Relaxed structures: P4/nmm TmOI(001) on Fm-3m KH(100)

1 cell of TmOI(001) on 1 of KH(100), with [010] along [011]; the film is strained by +3.2% and +3.2% in the plane and −5.2% along its normal. The learned potential PET-MAD placed the film on the substrate, for up to three pairs of terminations. DFT then relaxed up to 6 Å on each side of the interface, with the rest of the substrate held and the rest of the film rigid, and the same atoms of each slab alone.

The interface (7 H, 4 I, 7 K, 4 O and 4 Tm atoms), relaxed in r2SCAN+rVV10:
26
Lattice="3.9764 0 0 0 3.9764 0 0 0 48" pbc="T T F"
K 3.976 0 6.539
H 1.983 1.987 6.585
H 3.975 0.004 9.349
K 1.997 1.996 9.352
K 0 0 12.159
H 1.988 1.988 12.159
H 0 0 14.971
K 1.988 1.988 14.971
K 0 0 17.783
H 1.988 1.988 17.783
K 1.977 1.982 20.591
H 3.967 3.97 20.594
H 1.98 1.979 23.368
K 3.969 3.968 23.412
I 1.982 3.957 26.792
Tm 3.97 1.97 28.675
O 1.982 1.97 29.672
O 3.97 3.958 29.669
Tm 1.982 3.958 30.672
I 3.97 1.968 32.537
I 1.983 3.956 35.515
Tm 3.971 1.968 37.359
O 1.981 1.968 38.426
O 3.97 3.957 38.426
Tm 1.979 3.957 39.489
I 3.964 1.969 41.386

The strained slab of P4/nmm TmOI(001) alone (4 I, 4 O and 4 Tm atoms), relaxed in r2SCAN+rVV10:
12
Lattice="3.9764 0 0 0 3.9764 0 0 0 28" pbc="T T F"
I 1.983 3.953 6.775
Tm 3.973 1.966 8.652
O 1.985 1.966 9.651
O 3.973 3.954 9.651
Tm 1.985 3.954 10.652
I 3.971 1.964 12.526
I 1.984 3.953 15.504
Tm 3.972 1.965 17.348
O 1.983 1.965 18.415
O 3.971 3.953 18.415
Tm 1.98 3.954 19.478
I 3.965 1.966 21.375
